Relaxed surfaces of SrLaNiRuO6 (Cm)

Miller indices refer to the conventional cell with roughly a = 9.6 Å, b = 5.5 Å, c = 5.6 Å, beta = 125.3°. A slab's termination, or an adsorbate's site, needn't be the most stable one. Unless it was free, the lattice is the bulk crystal's, which may come from another functional.

A (110) slab (6 La, 6 Ni, 36 O, 6 Ru and 6 Sr atoms), relaxed in r2SCAN with the first 22 atoms held:
60
Lattice="5.5403 0 0 0.1285 9.6591 0 0 0 29.1563" pbc="T T F"
Ni 2.771 1.617 12.325
Ni 5.605 6.447 12.325
O 1.166 0.872 13.292
O 4.001 5.702 13.292
O 4.019 0.5 13.487
Sr 5.572 3.209 13.465
O 1.313 5.33 13.487
Sr 2.866 8.038 13.465
O 3.015 3.106 13.692
O 0.309 7.936 13.692
Ru 5.523 0.003 14.583
Ru 2.817 4.832 14.583
O 5.323 1.684 15.56
O 2.618 6.513 15.56
La 2.801 1.66 15.708
O 4.411 4.441 15.695
La 0.095 6.49 15.708
O 1.705 9.27 15.695
O 1.69 3.883 15.864
O 4.525 8.713 15.864
Ni 5.562 3.23 16.831
Ni 2.857 8.06 16.831
Ni 5.502 9.607 8.311
O 3.811 9.113 8.613
O 1.343 4.122 9.037
Sr 5.543 6.222 8.983
O 1.162 8.418 9.01
O 0.334 1.534 9.071
Sr 2.78 1.801 9.136
O 4.137 3.829 9.074
O 3.053 6.421 9.135
Ru 2.811 8.043 9.994
Ru 0.055 3.246 10.052
O 2.454 0.09 11.033
La 2.814 4.868 11.06
O 5.336 4.889 11.114
O 4.453 7.691 11.087
La 0.025 0.057 11.274
O 4.403 2.18 11.294
O 1.595 2.8 11.291
O 1.759 7.095 11.363
Sr 5.53 0.017 17.822
O 3.975 2.555 17.938
O 1.31 7.445 17.945
Sr 2.852 4.812 17.973
O 4.095 6.989 17.972
O 1.267 2.092 18.134
O 0.312 4.824 18.075
O 3.176 9.594 18.219
Ru 5.6 6.454 19.141
Ru 2.819 1.625 19.235
La 2.87 7.847 19.938
La 0.121 3.473 20.043
O 2.453 3.202 20.18
O 4.366 5.511 20.192
O 1.527 5.927 20.188
O 5.278 8.129 20.215
O 4.48 1.401 20.347
O 1.864 0.471 20.546
Ni 0.115 0.117 20.834

A (010) slab (8 La, 8 Ni, 48 O, 8 Ru and 8 Sr atoms), relaxed in r2SCAN with the first 32 atoms held:
80
Lattice="9.5984 0 0 3.0744 9.1034 0 0 0 26.6949" pbc="T T F"
Ni 4.815 0.02 11.968
O 6.682 0.791 11.968
Sr 1.575 1.155 11.968
Ru 7.975 2.294 11.968
La 4.792 3.389 11.968
O 9.324 3.67 11.968
Ni 1.553 4.572 11.968
O 3.42 5.342 11.968
Sr 7.912 5.706 11.968
Ru 4.713 6.846 11.968
La 11.128 7.941 11.968
O 6.062 8.221 11.968
O 4.182 1.356 13.339
O 6.891 3.226 13.298
O 10.518 5.908 13.339
O 3.629 7.778 13.298
O 8.981 1.356 13.356
O 2.092 3.226 13.397
O 5.719 5.908 13.356
O 8.428 7.778 13.397
Ni 0.016 0.02 14.727
O 1.883 0.791 14.727
Sr 6.374 1.155 14.727
Ru 3.176 2.294 14.727
La 9.591 3.389 14.727
O 4.525 3.67 14.727
Ni 6.352 4.572 14.727
O 8.22 5.342 14.727
Sr 3.112 5.706 14.727
Ru 9.512 6.846 14.727
La 6.329 7.941 14.727
O 10.861 8.221 14.727
O 4.14 1.156 8.011
O 2.16 3.299 7.98
O 10.477 5.708 8.011
O 8.497 7.851 7.98
Ru 3.208 2.291 9.103
Ru 9.544 6.843 9.103
O 1.79 0.784 9.274
Sr 6.298 1.023 9.265
La 9.817 3.642 9.306
O 4.619 3.683 9.294
O 8.126 5.335 9.274
Sr 3.036 5.575 9.265
La 6.555 8.193 9.306
O 10.955 8.235 9.294
Ni 0.033 0.014 9.445
Ni 6.369 4.566 9.445
O 8.957 1.471 10.45
O 5.695 6.023 10.45
O 4.188 1.304 10.626
O 6.883 3.143 10.588
O 2.173 3.266 10.609
O 10.525 5.856 10.626
O 3.621 7.695 10.588
O 8.509 7.818 10.609
O 8.987 1.304 16.069
O 2.084 3.143 16.107
O 6.972 3.266 16.086
O 5.725 5.856 16.069
O 8.42 7.695 16.107
O 3.71 7.818 16.086
O 4.158 1.471 16.245
O 10.495 6.023 16.245
Ni 4.832 0.014 17.249
Ni 1.57 4.566 17.25
O 6.589 0.784 17.421
Sr 1.499 1.023 17.43
La 5.018 3.642 17.389
O 9.418 3.683 17.401
O 3.327 5.335 17.421
Sr 7.835 5.575 17.43
O 6.156 8.235 17.401
La 11.355 8.194 17.389
Ru 8.007 2.291 17.592
Ru 4.745 6.843 17.592
O 8.94 1.156 18.684
O 6.96 3.299 18.715
O 5.678 5.708 18.684
O 3.697 7.851 18.714

A (110) slab (6 La, 6 Ni, 36 O, 6 Ru and 6 Sr atoms), relaxed in r2SCAN with the first 20 atoms held:
60
Lattice="5.5403 0 0 0.1285 9.6591 0 0 0 28.189" pbc="T T F"
Ni 2.771 1.617 12.325
Ni 5.605 6.447 12.325
O 1.166 0.872 13.292
O 4.001 5.702 13.292
O 4.019 0.5 13.487
Sr 5.572 3.209 13.465
O 1.313 5.33 13.487
Sr 2.866 8.038 13.465
O 3.015 3.106 13.692
O 0.309 7.936 13.692
Ru 5.523 0.003 14.583
Ru 2.817 4.832 14.583
O 5.323 1.684 15.56
O 2.618 6.513 15.56
La 2.801 1.66 15.708
O 4.411 4.441 15.695
La 0.095 6.49 15.708
O 1.705 9.27 15.695
O 1.69 3.883 15.864
O 4.525 8.713 15.864
Ni 5.423 0.154 8.32
Ni 2.717 4.983 8.32
O 0.277 1.848 8.714
O 1.07 4.387 8.71
O 3.111 6.677 8.715
O 3.905 9.216 8.71
O 3.878 3.819 9.086
O 1.172 8.649 9.086
Sr 2.729 1.696 9.153
Sr 5.563 6.526 9.153
Ru 5.543 3.284 9.975
Ru 2.837 8.114 9.975
O 2.463 0.019 11.107
O 1.597 2.797 11.106
O 5.297 4.849 11.107
O 4.431 7.627 11.106
O 4.434 2.145 11.194
O 1.728 6.975 11.194
La 5.517 0.007 11.371
La 2.811 4.837 11.371
Ni 5.553 3.226 16.817
Ni 2.847 8.056 16.817
O 3.924 2.569 17.783
O 1.218 7.398 17.782
O 1.245 2.113 17.958
Sr 2.822 4.82 18.046
O 4.08 6.942 17.958
Sr 5.657 9.65 18.046
O 0.298 4.746 18.088
O 3.132 9.576 18.088
Ru 2.763 1.611 19.166
Ru 5.598 6.441 19.166
La 0.068 3.253 19.959
La 2.903 8.083 19.959
O 4.346 1.268 20.059
O 2.432 3.231 20.069
O 1.641 6.098 20.059
O 5.267 8.061 20.069
O 1.641 0.602 20.214
O 4.475 5.432 20.214

A (20-1) slab (8 La, 8 Ni, 48 O, 8 Ru and 8 Sr atoms), relaxed in r2SCAN with the first 42 atoms held:
80
Lattice="5.5403 0 0 -0.0431 9.571 0 0 0 33.8277" pbc="T T F"
Ni 0.022 3.17 12.367
Ni 2.77 7.955 12.367
O 0.266 1.381 13.308
O 1.69 3.86 13.308
O 3.015 6.166 13.308
O 4.439 8.646 13.308
Sr 2.823 1.561 13.481
Sr 0.031 6.346 13.481
O 4.411 3.831 13.89
O 1.619 8.616 13.89
Ru 2.817 4.746 14.633
Ru 0.025 9.532 14.633
O 4.104 0.825 15.471
O 1.313 5.61 15.471
La 0.095 3.128 15.814
La 2.843 7.913 15.814
O 1.252 0.882 15.886
O 2.617 3.26 15.886
O 4 5.668 15.886
O 5.366 8.045 15.886
Ni 2.856 1.542 16.914
Ni 0.065 6.327 16.914
O 4.524 2.232 17.855
O 0.309 4.538 17.855
O 1.733 7.018 17.855
O 3.057 9.324 17.855
Sr 2.866 4.718 18.028
Sr 0.074 9.504 18.028
O 1.705 2.203 18.436
O 4.454 6.988 18.436
Ru 0.111 3.118 19.18
Ru 2.86 7.904 19.18
O 4.147 3.982 20.018
O 1.355 8.768 20.018
La 2.929 1.5 20.361
O 5.452 1.632 20.433
O 1.294 4.04 20.433
La 0.138 6.285 20.361
O 2.66 6.417 20.433
O 4.043 8.825 20.433
Ni 2.899 4.699 21.461
Ni 0.107 9.485 21.461
Ni 0.112 9.373 8.386
O 5.492 7.615 8.539
O 1.845 0.337 8.793
O 2.797 2.921 8.832
Sr 2.717 7.508 8.927
Sr 5.471 3.293 9.014
O 4.143 5.367 9.145
O 4.561 0.888 9.291
O 1.391 5.397 9.286
Ru 2.781 1.533 9.999
Ru 5.472 6.329 10.052
O 1.224 2.325 10.875
O 4.054 7.343 10.948
La 2.767 4.708 11.171
O 1.222 7.379 11.186
O 3.928 2.58 11.277
La 0.021 9.539 11.348
O 2.722 0.14 11.414
O 5.411 4.934 11.429
O 0.046 7.634 22.332
O 2.892 2.874 22.356
Sr 2.897 7.841 22.5
Sr 0.201 3.109 22.572
O 1.699 0.457 22.731
O 4.513 5.194 22.661
O 4.49 0.606 22.883
O 1.751 5.559 22.922
Ru 3.002 1.548 23.783
Ru 0.125 6.317 23.851
O 1.553 2.363 24.691
O 4.282 2.603 24.678
La 2.912 4.591 24.687
La 0.215 0.355 24.79
O 3.943 6.81 24.751
O 1.089 7.74 24.924
O 0.482 5.017 25.112
O 3.254 0.216 25.276
Ni 2.816 8.028 25.492

A (111) slab (8 La, 8 Ni, 48 O, 8 Ru and 8 Sr atoms), relaxed in r2SCAN with the first 32 atoms held:
80
Lattice="9.5711 0 0 3.2565 9.0946 0 0 0 26.3798" pbc="T T F"
O 9.505 3.629 11.539
O 6.348 8.177 11.539
Ni 4.811 0.112 11.757
Sr 1.634 1.227 11.767
Ru 8.02 2.379 11.761
La 4.853 3.56 11.787
Ni 11.225 4.66 11.757
Sr 8.048 5.774 11.767
Ru 4.863 6.926 11.761
La 11.267 8.107 11.787
O 6.601 1.056 11.981
O 3.443 5.604 11.981
O 7.104 3.647 12.932
O 3.946 8.194 12.932
O 2.376 3.232 13.02
O 8.79 7.78 13.02
O 4.128 1.074 13.416
O 8.943 1.655 13.36
O 10.542 5.622 13.416
O 5.785 6.202 13.36
O 4.732 3.664 14.309
O 11.146 8.211 14.309
Ni 9.609 0.147 14.527
Sr 6.432 1.262 14.537
Ru 3.247 2.414 14.531
Ni 6.452 4.694 14.527
Sr 3.275 5.809 14.537
Ru 9.661 6.961 14.531
La 9.651 3.595 14.557
La 6.494 8.142 14.557
O 1.828 1.091 14.751
O 8.241 5.638 14.751
O 4.18 0.932 7.987
O 8.728 1.687 8.024
O 10.593 5.479 7.987
O 5.571 6.235 8.024
Sr 6.501 1.187 8.871
O 4.775 3.511 8.866
Sr 3.344 5.734 8.871
O 11.189 8.058 8.866
Ni 9.488 0.243 9.031
La 9.563 3.446 9.023
Ni 6.33 4.79 9.031
La 6.405 7.993 9.023
O 1.765 1.097 9.112
Ru 3.373 2.217 9.061
O 8.179 5.644 9.112
Ru 9.787 6.765 9.061
O 2.323 3.635 10.022
O 8.737 8.182 10.022
O 7.177 3.193 10.201
O 4.02 7.74 10.201
O 8.933 1.003 10.74
O 4.029 1.605 10.706
O 5.775 5.55 10.74
O 10.443 6.152 10.706
O 7.324 3.263 15.599
O 2.318 3.714 15.621
O 4.166 7.81 15.599
O 8.732 8.261 15.621
O 4.128 1.643 16.141
O 10.542 6.19 16.141
O 8.903 1.097 16.289
O 5.746 5.644 16.289
O 9.573 3.637 17.141
O 6.416 8.184 17.141
Ru 7.918 2.591 17.227
Ru 4.761 7.138 17.227
Ni 4.957 0.053 17.269
Sr 1.707 1.375 17.344
Ni 1.8 4.6 17.269
Sr 8.12 5.923 17.344
La 4.744 3.614 17.415
La 11.158 8.162 17.415
O 6.526 1.302 17.526
O 3.369 5.849 17.526
O 2.784 3.302 18.324
O 7.071 3.819 18.326
O 9.198 7.849 18.324
O 3.914 8.366 18.326

A (31-1) slab (8 La, 8 Ni, 48 O, 8 Ru and 8 Sr atoms), relaxed in r2SCAN with the first 32 atoms held:
80
Lattice="5.5403 0 0 0.1717 15.7235 0 0 0 26.3388" pbc="T T F"
O 2.532 1.903 11.608
O 2.618 9.765 11.608
La 5.55 1.969 11.744
La 5.635 9.831 11.744
Ni 2.771 3.899 11.764
Sr 5.572 5.856 11.785
Ru 2.817 7.828 11.771
Ni 2.857 11.761 11.764
Sr 5.658 13.718 11.785
Ru 2.903 15.689 11.771
O 3.015 5.903 12.031
O 3.101 13.764 12.031
O 4.325 0.282 12.907
O 4.411 8.144 12.907
O 1.166 3.843 12.983
O 1.252 11.704 12.983
O 4.019 3.649 13.355
O 1.69 7.784 13.365
O 4.105 11.511 13.355
O 1.776 15.646 13.365
O 5.323 5.807 14.376
O 5.409 13.669 14.376
Ru 5.523 3.87 14.539
La 2.801 5.873 14.511
Ni 5.562 7.803 14.532
Ru 5.609 11.731 14.539
La 2.887 13.735 14.511
Ni 5.648 15.665 14.532
Sr 2.738 1.898 14.553
Sr 2.823 9.76 14.553
O 0.181 1.945 14.798
O 0.266 9.807 14.798
O 3.855 3.883 7.979
O 1.822 7.732 7.978
O 3.941 11.744 7.979
O 1.907 15.594 7.978
O 5.389 5.857 8.879
La 2.754 6.019 8.931
O 5.475 13.718 8.879
La 2.839 13.88 8.931
Sr 2.675 1.902 8.981
Ni 0.207 7.819 9.04
Sr 2.761 9.764 8.981
Ni 0.293 15.681 9.04
Ru 5.344 3.946 9.07
Ru 5.429 11.808 9.07
O 0.068 2.009 9.174
O 0.154 9.871 9.174
O 1.599 4.135 10.006
O 1.684 11.997 10.006
O 3.986 7.811 10.17
O 4.072 15.673 10.17
O 4.466 3.891 10.712
O 1.255 7.654 10.671
O 4.552 11.752 10.712
O 1.341 15.516 10.671
O 1.62 4.138 15.576
O 3.911 7.74 15.601
O 1.706 12 15.576
O 3.996 15.602 15.601
O 4.397 3.884 16.147
O 4.483 11.746 16.147
O 1.275 7.61 16.231
O 1.361 15.472 16.231
O 2.734 1.824 17.188
Ni 2.586 3.85 17.246
Ru 3.009 7.736 17.248
O 2.82 9.686 17.188
Ni 2.671 11.712 17.246
Ru 3.094 15.598 17.248
La 0.057 1.943 17.296
La 0.143 9.805 17.296
Sr 0.079 5.724 17.442
Sr 0.165 13.586 17.442
O 2.889 5.85 17.53
O 2.975 13.711 17.53
O 4.451 0.02 18.301
O 0.976 3.66 18.287
O 4.537 7.882 18.301
O 1.061 11.522 18.287

A (11-2) slab (10 La, 10 Ni, 60 O, 10 Ru and 10 Sr atoms), relaxed in r2SCAN with the first 34 atoms held:
100
Lattice="9.5711 0 0 3.2315 10.5898 0 0 0 27.3588" pbc="T T F"
Ru 4.838 4.404 11.938
Ru 6.453 9.699 11.938
O 4.707 0.291 12.402
O 6.323 5.586 12.402
La 0.055 0.102 12.578
La 1.671 5.397 12.578
O 0.946 2.426 12.666
O 2.561 7.721 12.666
O 5.76 2.951 12.922
O 7.376 8.245 12.922
Ni 6.427 1.055 13.128
Ni 8.042 6.349 13.128
O 8.765 4.473 13.457
O 10.381 9.767 13.457
O 3.921 4.871 13.599
O 5.537 10.166 13.599
Sr 3.25 1.999 13.719
Sr 4.866 7.294 13.719
O 8.217 1.742 13.813
O 9.832 7.037 13.813
Ru 9.636 2.984 14.316
Ru 11.251 8.279 14.316
O 1.55 4.166 14.781
O 3.166 9.461 14.781
O 5.744 1.006 15.045
La 6.469 3.977 14.956
O 7.359 6.301 15.045
La 8.085 9.272 14.956
O 0.987 1.531 15.3
O 2.603 6.826 15.3
Ni 3.269 4.93 15.506
Ni 4.885 10.225 15.506
O 3.992 3.053 15.836
O 5.608 8.348 15.836
O 9.043 0.09 7.948
O 10.658 5.386 7.948
La 9.834 3.01 8.119
La 11.45 8.304 8.119
O 3.974 0.176 8.275
O 5.59 5.471 8.275
O 7.179 2.108 8.596
Ni 6.532 3.966 8.598
O 8.795 7.403 8.596
Ni 8.147 9.261 8.598
O 2.318 2.556 8.865
O 3.934 7.851 8.865
Sr 3.273 4.925 8.991
Sr 4.889 10.22 8.991
O 8.306 4.533 9.053
O 9.922 9.828 9.053
Ru 7.986 0.625 9.499
Ru 9.602 5.92 9.499
La 4.663 1.457 10.056
O 9.47 1.79 10.101
La 6.278 6.751 10.056
O 11.086 7.085 10.101
O 5.659 3.723 10.307
O 7.274 9.018 10.307
O 10.523 4.442 10.549
O 12.138 9.737 10.549
Ni 1.656 2.55 10.767
Ni 3.272 7.845 10.767
O 2.369 0.628 11.084
O 3.985 5.922 11.084
O 7.002 1.039 11.155
O 8.618 6.334 11.155
Sr 7.989 3.428 11.375
Sr 9.604 8.723 11.375
O 3.39 3.203 11.494
O 5.005 8.498 11.494
O 8.682 3.459 15.948
O 10.298 8.754 15.948
Sr 8.009 0.643 16.089
Sr 9.624 5.938 16.089
O 3.434 0.323 16.186
O 5.05 5.618 16.186
Ru 4.889 1.523 16.773
Ru 6.505 6.818 16.773
La 1.816 2.568 17.184
O 6.375 2.739 17.198
La 3.431 7.862 17.184
O 7.99 8.034 17.199
O 2.739 5.051 17.586
O 4.354 10.346 17.586
O 5.672 0.025 17.714
O 7.288 5.32 17.714
Ni 8.142 3.574 17.792
Ni 9.758 8.869 17.792
O 9.064 1.831 18.224
O 9.954 4.282 18.232
O 10.68 7.126 18.224
O 11.57 9.577 18.232
O 3.807 1.997 18.319
O 5.423 7.291 18.319
Sr 4.98 4.436 18.388
Sr 6.595 9.731 18.388
Ru 9.479 0.229 19.025
Ru 11.094 5.524 19.025
O 2.318 5.268 20.496
O 3.936 10.562 20.495
